Relaxed structures from a DFT study of a regular Ga-O bond near the interface of amorphous HfO2 on amorphous InGaZn4O7

They can include metastable forms and reference structures, such as a clean host or a free molecule. Learned potentials proposed many of the starting structures, and made any amorphous part.

A reaction's end (Ga11H2Hf40In11O157Zn44), relaxed in r2SCAN:
265
Lattice="11 0 0 0 11 0 0 0 26.5684" pbc="T T T"
O 4.382 8.599 0.139
O 10.944 7.106 0.557
O 2.939 6.46 0.665
In 1.475 2.506 0.835
O 6.765 8.951 0.92
O 9.71 9.484 0.88
Zn 0.143 10.777 1.048
Zn 7.338 7.094 1.114
O 6.176 5.533 1.317
Zn 5.912 1.773 1.42
O 1.859 9.953 1.447
O 1.276 4.462 1.468
Zn 2.852 8.35 1.457
O 5.174 10.961 1.524
In 7.982 10.493 1.591
O 10.861 1.56 2.019
Zn 4.429 6.007 1.962
Zn 3.325 0.042 2.128
Zn 10.164 7.92 2.176
O 7.806 1.425 2.314
O 2.635 1.843 2.454
Zn 5.527 9.124 2.514
O 5.42 3.212 2.584
O 8.908 4.114 2.664
Zn 6.933 4.349 2.689
Ga 9.304 2.349 2.769
O 8.423 7.247 2.781
O 4.226 7.784 2.873
Zn 1.478 5.163 3.206
O 3.459 5.388 3.582
O 0.12 6.5 3.642
O 7.042 9.942 3.58
Zn 0.993 1.819 3.696
In 3.743 3.192 3.721
O 10.258 9.169 3.906
O 3.99 10.575 3.99
In 9.053 5.699 4.106
Zn 5.786 0.228 4.377
O 1.724 3.499 4.42
Zn 8.209 8.682 4.447
O 9.959 1.87 4.51
O 2.191 8.357 4.549
O 7.102 4.872 4.614
Ga 3.597 7.01 4.602
Zn 10.14 10.936 4.711
Ga 0.411 7.952 4.752
O 5.033 2.051 5.03
O 1.274 0.292 5.076
Ga 2.743 10.028 5.152
Zn 6.375 3.351 5.459
O 8.289 7.193 5.662
O 5.048 7.363 5.685
O 10.056 4.952 5.847
Zn 1.05 4.675 5.876
Zn 9.565 3.059 6.095
Zn 6.535 6.142 6.069
O 8.898 10.386 6.099
O 2.386 6.083 6.157
O 6.003 10.832 6.379
Ga 1.197 1.354 6.62
O 0.116 7.941 6.566
O 7.772 2.413 6.724
Zn 4.69 1.304 6.771
Zn 5.332 8.957 6.753
Ga 7.684 0.494 6.919
O 0.471 2.998 6.908
O 5.363 4.485 6.863
O 3.285 9.494 6.874
In 9.489 6.571 7.302
O 2.864 1.134 7.383
Zn 3.723 5.318 7.392
Zn 10.22 9.576 7.353
Zn 2.001 7.687 7.507
O 0.103 0.319 7.689
O 7.654 5.512 7.933
In 6.592 3.656 8.409
O 6.276 8.329 8.35
O 5.237 2.022 8.514
Ga 2.682 10.477 8.467
O 7.694 0.282 8.737
Zn 0.654 3.899 8.688
O 10.722 5.594 8.706
O 3.476 6.873 8.667
O 9.408 8.403 8.729
O 1.469 9.117 8.839
O 2.61 4.155 8.867
Zn 3.326 2.376 9.2
Ga 0.251 0.96 9.42
In 6.779 6.495 9.538
Zn 4.557 8.315 9.515
Zn 5.768 0.526 9.608
O 4.207 10.258 9.611
O 2.054 0.811 9.814
O 10.678 2.631 9.797
In 7.766 9.386 9.787
O 5.366 4.966 10.048
In 10.953 8.98 10.298
Zn 8.281 1.387 10.431
O 7.372 3.15 10.402
In 3.282 5.572 10.362
Ga 10.326 5.946 10.442
O 10.095 10.931 10.357
O 8.476 6.132 10.837
O 6.367 8.085 10.834
O 0.583 7.142 11.039
O 6.933 0.031 11.107
O 4.056 2.157 11.051
Zn 5.569 3.405 11.366
O 3.797 7.456 11.368
In 3.354 0.034 11.536
O 9.039 8.905 11.498
Zn 8.46 4.297 11.606
O 10.487 4.592 11.71
Zn 10.776 2.658 11.756
O 1.581 9.908 11.948
O 2.433 4.743 12.132
Zn 2.094 8.052 12.096
Zn 9.47 10.675 12.247
O 9.099 1.642 12.302
Zn 2.733 2.729 12.388
Ga 5.311 8.082 12.352
Zn 8.317 7.416 12.492
O 4.769 9.796 12.62
O 1.025 1.887 12.97
Zn 6.428 10.848 12.967
Zn 0.617 5.516 13.054
H 4.04 6.404 13.064
O 5.174 3.957 13.218
O 6.514 7.079 13.359
O 3.758 0.95 13.47
O 8.205 4.151 13.529
O 1.491 7.194 13.71
Zn 1.077 10.9 13.71
H 4.293 6.605 13.761
O 9.569 6.716 13.846
O 6.596 1.627 13.861
Ga 8.309 2.326 13.882
Zn 3.453 4.909 13.884
Zn 6.5 5.12 13.921
O 10.225 10.018 13.894
Zn 10.785 8.16 14.28
O 7.176 9.607 14.293
O 2.909 3.13 14.43
O 10.94 4.343 14.618
Zn 4.09 10.267 14.624
Hf 4.826 2.22 14.711
O 4.502 8.25 14.852
O 2.192 9.754 14.925
Hf 1.055 2.699 15.012
O 9.39 1.613 15.194
Hf 9.274 5.313 15.317
Hf 8.764 10.343 15.385
Hf 2.561 7.739 15.466
Hf 6.507 7.89 15.515
O 0.975 0.858 15.607
O 2.972 5.756 15.589
O 7.242 5.933 15.558
O 4.783 0.68 16.045
O 5.029 3.783 16.066
O 0.615 7.946 16.122
O 8.482 8.369 16.109
O 8.182 3.803 16.211
O 7.568 0.5 16.542
O 10.251 10.019 16.651
O 1.783 3.308 16.822
Hf 1.311 10.293 16.892
O 5.387 6.57 17.029
O 5.926 9.11 17.049
O 9.798 6.041 17.113
Hf 8.743 2.117 17.221
Hf 3.337 4.623 17.236
O 2.87 8.768 17.245
Hf 6.579 4.74 17.363
Hf 10.092 8.04 17.469
Hf 5.871 0.076 17.687
O 1.943 0.711 18.102
O 10.237 3.534 18.066
Hf 4.487 7.932 18.195
O 10.148 1.048 18.305
O 7.237 2.866 18.321
O 2.998 6.247 18.424
Hf 0.889 2.307 18.532
O 4.9 4.272 18.541
O 7.673 5.814 18.735
O 0.333 9.379 18.656
O 8.746 8.661 18.924
O 7.49 0.275 19.021
O 4.723 9.89 18.972
O 5.097 1.494 19.227
O 2.32 3.812 19.21
Hf 9.556 5.124 19.192
O 0.263 6.815 19.316
Hf 9.356 10.604 19.572
O 5.614 7.423 19.849
Hf 4.191 3.228 20.119
Hf 1.819 5.672 20.137
Hf 7.202 1.986 20.314
Hf 7.649 7.691 20.306
O 8.639 3.633 20.382
Hf 1.059 8.779 20.398
O 0.619 1.998 20.531
O 2.385 10.313 20.587
Hf 4.349 10.967 20.571
O 2.7 7.558 20.729
O 10.927 4.664 20.752
O 8.974 1.119 20.851
O 8.956 6.395 20.95
O 5.9 3.408 21.128
O 10.864 10.341 21.062
O 3.329 1.666 21.197
O 3.554 4.968 21.233
O 8.341 9.51 21.292
O 6.158 0.514 21.441
Hf 9.995 2.741 21.581
Hf 4.681 7.363 21.695
Hf 1.573 0.725 21.861
O 4.701 9.435 21.901
O 10.946 7.961 22.062
O 6.701 7.978 22.173
O 1.384 5.892 22.349
Hf 10.193 5.891 22.495
O 7.857 2.528 22.685
O 5.749 5.872 22.652
Hf 6.59 10.03 22.72
O 1.7 3.186 22.932
Hf 9.89 9.857 22.865
O 10.821 1.132 22.963
Hf 6.535 4.054 22.992
O 1.588 9.708 23.02
O 10.286 3.93 23.22
Hf 2.915 4.615 23.167
O 3.578 7.284 23.392
O 8.268 5.471 23.461
Hf 1.548 7.687 23.451
O 4.613 3.457 23.635
O 8.279 10.871 23.57
O 2.373 0.955 23.795
O 8.841 8.243 23.781
Hf 7.1 7.067 24.107
O 5.719 0.581 24.239
Hf 0.513 2.448 24.5
O 10.958 6.714 24.483
O 6.061 8.882 24.514
Hf 7.749 1.49 24.663
O 10.754 9.685 24.77
Hf 4.059 1.855 24.859
Zn 9.123 4.13 24.918
O 2.451 5.654 24.865
O 7.169 3.558 24.99
Hf 1.829 10.407 25.023
O 9.531 2.08 25.133
O 5.592 6.098 25.265
O 2.127 8.387 25.285
Hf 3.9 7.138 25.486
O 2.385 2.91 25.559
Hf 9.846 8.088 25.648
O 10.971 4.097 25.744
O 3.657 0.009 25.784
O 8.182 6.993 25.918
O 0.813 0.878 26.055
Hf 5.554 10.163 26.073
O 7.276 0.377 26.327
Zn 5.893 4.382 26.278
O 5.088 2.589 26.39
Hf 1.08 5.635 26.404

A reaction's end (Ga11H2Hf40In11O157Zn44), relaxed in r2SCAN:
265
Lattice="11 0 0 0 11 0 0 0 26.5684" pbc="T T T"
O 4.408 8.613 0.131
O 2.958 6.473 0.648
O 10.965 7.126 0.569
In 1.458 2.547 0.832
O 6.779 8.962 0.903
O 9.705 9.496 0.897
Zn 0.115 10.812 1.023
Zn 7.332 7.099 1.097
O 6.16 5.548 1.31
O 1.867 9.988 1.304
Zn 5.886 1.79 1.446
Zn 2.838 8.368 1.399
O 1.28 4.499 1.474
O 5.164 10.971 1.52
In 7.971 10.508 1.598
O 10.837 1.582 2.006
Zn 4.407 5.995 1.957
Zn 3.302 0.059 2.1
Zn 10.14 7.922 2.178
O 7.776 1.443 2.306
O 2.6 1.853 2.454
Zn 5.506 9.127 2.453
O 5.382 3.239 2.598
O 8.89 4.136 2.62
Ga 9.276 2.371 2.739
Zn 6.914 4.356 2.665
O 8.395 7.251 2.778
O 4.201 7.8 2.858
Zn 1.431 5.163 3.233
O 3.421 5.401 3.569
O 0.069 6.503 3.647
O 6.985 9.942 3.568
Zn 0.952 1.831 3.698
In 3.699 3.198 3.729
O 10.196 9.17 3.918
O 3.9 10.583 3.982
In 9.029 5.695 4.093
Zn 5.706 0.179 4.388
O 1.681 3.504 4.438
Zn 8.156 8.68 4.421
O 9.898 1.888 4.483
Ga 3.512 7.059 4.53
O 2.111 8.395 4.494
O 7.095 4.849 4.591
Zn 10.054 10.956 4.678
Ga 0.349 7.947 4.77
O 4.981 2.021 5.012
O 1.179 0.295 5.065
Ga 2.655 10.05 5.155
Zn 6.338 3.318 5.405
O 8.208 7.196 5.65
O 4.899 7.274 5.776
Zn 0.996 4.642 5.93
O 9.981 4.952 5.867
Zn 6.526 6.123 6.029
O 8.768 10.424 6.039
Zn 9.465 3.049 6.073
O 2.259 6.128 6.076
O 5.883 10.786 6.396
Ga 1.088 1.319 6.635
O 0.011 7.954 6.576
Zn 4.584 1.297 6.748
O 7.679 2.401 6.714
O 5.331 4.474 6.765
Zn 5.194 8.926 6.844
Ga 7.558 0.486 6.93
O 0.338 2.955 6.903
O 3.161 9.462 6.876
Zn 3.902 5.672 7.064
In 9.371 6.554 7.314
Zn 10.025 9.573 7.271
O 2.766 1.082 7.356
Zn 1.907 7.699 7.488
O 0.013 0.248 7.693
O 7.527 5.552 7.988
In 6.479 3.675 8.391
O 5.123 2.047 8.474
O 3.448 6.861 8.53
O 6.142 8.325 8.462
Ga 2.572 10.454 8.499
O 9.174 8.401 8.641
O 7.585 0.262 8.742
Zn 0.395 3.82 8.713
O 10.593 5.592 8.744
O 2.309 4.006 8.909
O 1.399 9.052 8.899
Zn 3.205 2.34 9.184
Ga 0.153 0.907 9.429
Zn 5.652 0.607 9.624
Zn 4.409 8.31 9.644
O 4.115 10.275 9.62
In 6.635 6.466 9.654
O 1.95 0.812 9.793
O 10.421 2.527 9.807
In 7.477 9.368 9.851
O 5.214 4.903 9.979
In 3.097 5.464 10.13
In 10.669 8.894 10.092
Zn 8.243 1.372 10.407
O 7.297 3.139 10.388
O 10.011 10.858 10.354
Ga 10.171 5.891 10.482
O 8.338 6.075 10.917
O 4.016 2.131 11.032
O 3.158 7.445 11.047
O 5.969 7.942 10.99
O 6.801 0.064 11.106
O 0.223 7.223 11.149
Zn 5.512 3.412 11.346
O 8.802 8.902 11.458
In 3.361 0.049 11.587
Zn 8.386 4.215 11.65
O 10.449 4.547 11.714
Zn 10.734 2.612 11.765
H 3.654 7.103 11.829
O 1.557 10.1 12.037
O 2.424 4.785 12.064
Zn 1.699 8.232 12.076
Zn 9.454 10.605 12.241
O 9.071 1.582 12.302
Zn 2.728 2.812 12.359
Zn 8.411 7.387 12.56
O 4.732 9.749 12.655
Ga 5.309 8.002 12.82
H 4.318 6.63 12.909
O 1.044 1.97 12.978
Zn 0.626 5.508 13.035
Zn 6.411 10.818 12.989
O 5.267 4.001 13.195
O 3.79 0.995 13.503
O 6.745 7.076 13.549
O 8.263 4.109 13.585
Zn 3.615 5.132 13.67
O 1.536 7.204 13.682
Zn 1.058 10.965 13.766
O 6.607 1.62 13.86
Ga 8.33 2.276 13.901
O 9.664 6.664 13.882
O 10.241 9.965 13.868
Zn 6.579 5.119 14.001
O 7.227 9.634 14.328
O 3.022 3.285 14.363
Zn 10.825 8.136 14.364
O 0.028 4.343 14.648
Hf 4.872 2.273 14.695
Zn 4.131 10.327 14.652
O 4.645 8.289 14.815
O 2.239 9.774 14.93
Hf 1.22 2.77 14.995
O 9.389 1.522 15.203
Hf 9.359 5.277 15.37
Hf 2.649 7.759 15.398
Hf 8.821 10.332 15.4
O 3.163 5.805 15.48
O 1.06 0.923 15.611
Hf 6.62 7.853 15.627
O 7.345 5.891 15.676
O 4.832 0.728 16.064
O 5.153 3.814 16.061
O 0.725 7.836 16.135
O 8.57 8.352 16.148
O 8.28 3.757 16.238
O 7.623 0.458 16.596
O 10.392 9.969 16.587
O 1.914 3.362 16.827
Hf 1.417 10.325 16.893
O 5.441 6.584 17.048
O 5.989 9.116 17.104
Hf 8.805 2.076 17.24
Hf 3.454 4.689 17.16
O 9.873 6.024 17.163
O 2.963 8.787 17.191
Hf 6.664 4.71 17.399
Hf 10.227 8.028 17.497
Hf 5.906 0.092 17.701
O 2.039 0.746 18.103
O 10.303 3.514 18.093
Hf 4.524 7.949 18.21
O 10.224 1.01 18.296
O 7.303 2.86 18.343
O 3.042 6.26 18.387
Hf 0.97 2.333 18.533
O 4.947 4.284 18.533
O 0.465 9.384 18.638
O 7.727 5.828 18.765
O 8.852 8.669 18.939
O 4.734 9.914 18.98
O 7.529 0.286 19.058
O 5.144 1.512 19.246
O 2.36 3.82 19.25
Hf 9.611 5.126 19.204
O 0.319 6.843 19.319
Hf 9.395 10.622 19.594
O 5.672 7.441 19.854
Hf 4.231 3.24 20.11
Hf 1.878 5.684 20.122
Hf 7.246 2 20.346
Hf 7.709 7.699 20.296
O 8.688 3.651 20.4
Hf 1.116 8.792 20.406
O 0.672 2 20.524
O 2.434 10.326 20.622
Hf 4.395 10.985 20.588
O 2.769 7.577 20.692
O 10.985 4.68 20.754
O 9.028 1.142 20.861
O 9.015 6.41 20.956
O 5.937 3.433 21.129
O 10.909 10.348 21.065
O 3.376 1.682 21.217
O 3.607 5.002 21.232
O 8.385 9.526 21.302
O 6.203 0.527 21.458
Hf 10.061 2.758 21.576
Hf 4.73 7.372 21.691
Hf 1.618 0.741 21.878
O 4.757 9.442 21.901
O 10.99 7.976 22.076
O 6.756 7.976 22.167
O 1.432 5.919 22.342
Hf 10.239 5.905 22.498
O 7.877 2.533 22.684
O 5.782 5.887 22.669
Hf 6.645 10.028 22.715
O 1.738 3.199 22.922
Hf 9.942 9.87 22.876
O 10.854 1.15 22.958
Hf 6.567 4.066 22.996
O 1.606 9.728 23.056
O 10.329 3.945 23.221
Hf 2.951 4.631 23.157
O 3.615 7.325 23.39
O 8.307 5.479 23.463
Hf 1.583 7.703 23.469
O 4.644 3.473 23.639
O 8.322 10.881 23.575
O 2.38 0.974 23.826
O 8.881 8.254 23.787
Hf 7.138 7.074 24.102
O 5.748 0.596 24.243
Hf 0.548 2.462 24.496
O 10.991 6.723 24.498
O 6.098 8.89 24.507
Hf 7.778 1.5 24.659
O 2.483 5.677 24.849
O 10.773 9.709 24.801
Hf 4.08 1.876 24.862
Zn 9.155 4.139 24.917
O 7.197 3.569 24.992
O 9.559 2.099 25.126
Hf 1.851 10.419 25.073
O 5.627 6.111 25.264
O 2.147 8.39 25.305
Hf 3.939 7.151 25.474
O 2.414 2.936 25.567
O 0.005 4.108 25.75
Hf 9.867 8.103 25.658
O 3.691 0.028 25.781
O 8.208 7 25.922
O 0.822 0.916 26.058
Hf 5.583 10.183 26.051
O 7.303 0.379 26.32
Zn 5.912 4.391 26.267
O 5.11 2.602 26.397
Hf 1.103 5.663 26.394

A reaction's end (Ga11H2Hf40In11O157Zn44), relaxed in r2SCAN:
265
Lattice="11 0 0 0 11 0 0 0 26.5684" pbc="T T T"
O 4.386 8.612 0.145
O 10.948 7.109 0.552
O 2.951 6.469 0.664
In 1.466 2.505 0.852
O 6.774 8.962 0.911
O 9.715 9.489 0.87
Zn 7.341 7.101 1.111
Zn 0.155 10.774 1.055
O 6.175 5.543 1.317
Zn 5.902 1.787 1.428
O 1.286 4.469 1.479
Zn 2.859 8.357 1.458
O 1.861 9.956 1.487
O 5.171 10.972 1.526
In 7.988 10.505 1.584
O 10.858 1.561 2.028
Zn 4.427 6.01 1.972
Zn 3.326 0.051 2.154
Zn 10.166 7.922 2.175
O 7.799 1.433 2.317
O 2.627 1.851 2.478
Zn 5.538 9.13 2.501
O 5.405 3.235 2.584
O 8.908 4.118 2.668
Zn 6.932 4.358 2.688
Ga 9.3 2.353 2.776
O 8.426 7.249 2.78
O 4.239 7.793 2.881
Zn 1.473 5.169 3.222
O 3.454 5.411 3.611
O 0.118 6.505 3.647
O 7.049 9.945 3.575
Zn 0.987 1.833 3.717
In 3.738 3.207 3.738
O 10.26 9.172 3.903
O 3.993 10.573 4.007
In 9.053 5.704 4.114
Zn 5.794 0.229 4.371
O 1.722 3.518 4.443
O 9.96 1.872 4.516
Zn 8.212 8.684 4.451
O 7.104 4.87 4.614
Ga 3.62 7.035 4.61
O 2.193 8.348 4.571
Zn 10.141 10.935 4.721
Ga 0.405 7.955 4.76
O 5.034 2.046 5.024
O 1.271 0.289 5.089
Ga 2.743 10.025 5.166
Zn 6.374 3.348 5.455
O 8.279 7.192 5.665
O 5.056 7.374 5.712
Zn 1.056 4.689 5.916
O 10.056 4.959 5.856
Zn 9.563 3.067 6.101
Zn 6.532 6.131 6.078
O 8.899 10.381 6.105
O 2.392 6.092 6.259
O 6.017 10.837 6.378
Ga 1.181 1.35 6.634
O 0.094 7.935 6.567
O 7.771 2.413 6.726
Zn 5.372 8.979 6.739
Zn 4.676 1.289 6.757
O 5.348 4.492 6.841
Ga 7.697 0.496 6.934
O 0.461 2.996 6.918
O 3.305 9.492 6.88
In 9.474 6.575 7.318
O 2.852 1.129 7.39
Zn 10.213 9.566 7.375
Zn 3.723 5.297 7.478
Zn 1.989 7.661 7.545
O 0.084 0.318 7.7
O 7.636 5.514 7.946
O 6.355 8.346 8.347
In 6.568 3.648 8.395
O 5.23 2.002 8.495
Ga 2.668 10.461 8.458
Zn 0.64 3.882 8.706
O 10.72 5.584 8.71
O 7.708 0.273 8.75
O 3.484 6.914 8.839
O 9.414 8.395 8.756
O 1.446 9.104 8.814
O 2.598 4.146 8.866
Zn 3.315 2.36 9.189
Ga 0.234 0.938 9.437
Zn 4.644 8.356 9.458
Zn 5.757 0.519 9.598
In 6.747 6.464 9.566
O 4.197 10.249 9.589
O 2.039 0.778 9.82
O 10.669 2.61 9.812
In 7.728 9.346 9.809
O 5.302 4.864 9.899
In 10.967 8.956 10.324
Zn 8.257 1.377 10.432
O 7.355 3.147 10.414
In 3.272 5.514 10.426
Ga 10.317 5.933 10.445
O 10.112 10.889 10.392
O 8.483 6.168 10.829
O 6.072 7.993 10.857
O 4.048 2.096 11.031
O 0.586 7.115 11.056
O 6.905 10.997 11.095
Zn 5.558 3.297 11.347
O 8.956 8.887 11.514
In 3.328 10.99 11.521
Zn 8.422 4.311 11.635
H 6.147 5.346 11.612
O 10.421 4.572 11.718
Zn 10.764 2.646 11.771
O 1.593 9.793 11.918
H 6.595 5.777 12.02
O 2.284 4.605 12.063
O 3.744 6.885 12.091
Zn 2.097 7.956 12.173
O 9.075 1.623 12.293
Zn 9.423 10.654 12.253
Zn 2.729 2.677 12.398
Zn 8.321 7.41 12.558
Ga 5.185 7.967 12.586
O 4.716 9.751 12.577
Zn 6.382 10.796 12.947
O 1.007 1.832 12.972
Zn 0.55 5.476 13.072
O 5.119 3.975 13.167
O 3.705 0.945 13.454
O 6.567 7.091 13.484
O 8.158 4.13 13.565
Zn 3.475 5.127 13.599
Zn 1.052 10.88 13.693
O 6.536 1.63 13.785
O 1.4 7.134 13.774
Ga 8.266 2.298 13.867
O 9.569 6.675 13.875
O 10.216 9.992 13.882
Zn 6.427 5.039 14.081
Zn 10.757 8.143 14.336
O 7.166 9.63 14.301
O 2.933 3.214 14.397
O 10.923 4.285 14.63
Zn 4.078 10.275 14.608
Hf 4.792 2.244 14.672
O 4.514 8.238 14.734
O 2.178 9.737 14.885
Hf 1.12 2.705 14.992
O 9.318 1.548 15.182
Hf 9.275 5.273 15.342
O 3.117 5.77 15.421
Hf 2.584 7.728 15.426
Hf 8.751 10.35 15.378
Hf 6.514 7.866 15.546
O 0.98 0.87 15.609
O 7.262 5.908 15.631
O 4.758 0.703 16.025
O 5.121 3.799 16.01
O 8.474 8.359 16.114
O 8.195 3.77 16.233
O 0.647 7.943 16.159
O 7.537 0.482 16.552
O 10.255 10.007 16.631
O 1.83 3.332 16.812
Hf 1.313 10.288 16.873
O 5.373 6.583 17.023
O 5.872 9.121 17.026
Hf 3.386 4.652 17.11
O 9.81 6.033 17.123
Hf 8.73 2.082 17.232
O 2.9 8.787 17.195
Hf 6.603 4.724 17.392
Hf 10.102 8.038 17.472
Hf 5.842 0.085 17.673
O 1.946 0.708 18.09
O 10.248 3.524 18.068
Hf 4.464 7.937 18.201
O 10.152 1.038 18.3
O 7.24 2.872 18.339
O 2.962 6.232 18.308
Hf 0.906 2.313 18.521
O 4.878 4.263 18.488
O 7.681 5.82 18.748
O 0.339 9.389 18.651
O 8.749 8.668 18.922
O 7.489 0.293 19.017
O 4.723 9.89 18.978
O 5.084 1.497 19.216
O 2.306 3.802 19.232
Hf 9.567 5.118 19.19
O 0.267 6.831 19.313
Hf 9.354 10.609 19.572
O 5.628 7.421 19.838
Hf 4.179 3.231 20.09
Hf 1.833 5.672 20.089
Hf 7.202 1.989 20.329
Hf 7.654 7.692 20.302
O 8.645 3.639 20.386
Hf 1.066 8.776 20.385
O 0.623 1.996 20.522
O 2.748 7.57 20.612
O 2.387 10.315 20.573
Hf 4.347 10.974 20.569
O 10.941 4.671 20.744
O 8.978 1.121 20.855
O 8.972 6.404 20.944
O 5.889 3.42 21.111
O 10.87 10.344 21.059
O 3.325 1.674 21.192
O 3.569 5.005 21.194
O 8.341 9.515 21.291
O 6.154 0.519 21.44
Hf 10.007 2.742 21.573
Hf 4.68 7.372 21.675
Hf 1.575 0.719 21.849
O 4.699 9.44 21.898
O 10.947 7.983 22.066
O 6.699 7.981 22.167
O 1.399 5.939 22.316
Hf 10.21 5.894 22.477
O 7.843 2.53 22.671
O 5.735 5.879 22.65
Hf 6.581 10.035 22.725
Hf 9.875 9.866 22.852
O 10.831 1.149 22.954
O 1.726 3.251 22.96
Hf 6.534 4.064 22.978
O 1.633 9.719 23.013
Hf 2.948 4.677 23.145
O 10.293 3.939 23.21
O 8.267 5.481 23.445
O 3.559 7.281 23.368
Hf 1.529 7.708 23.468
O 4.616 3.476 23.635
O 8.273 10.882 23.566
O 2.357 0.991 23.793
O 8.826 8.261 23.786
Hf 7.098 7.07 24.101
O 5.716 0.586 24.238
Hf 0.532 2.466 24.494
O 10.95 6.714 24.479
O 6.043 8.883 24.512
Hf 7.749 1.504 24.66
O 10.773 9.668 24.741
Hf 4.055 1.881 24.859
Zn 9.13 4.141 24.905
O 2.453 5.671 24.865
O 7.174 3.574 24.977
Hf 1.834 10.426 25.012
O 9.536 2.092 25.113
O 5.589 6.109 25.261
O 2.138 8.406 25.292
Hf 3.903 7.159 25.48
O 2.39 2.909 25.592
Hf 9.842 8.091 25.645
O 10.976 4.103 25.745
O 3.656 0.022 25.775
O 8.182 6.99 25.913
O 0.808 0.876 26.056
Hf 5.553 10.179 26.069
O 7.279 0.387 26.322
Zn 5.9 4.395 26.271
O 5.103 2.598 26.384
Hf 1.088 5.635 26.411
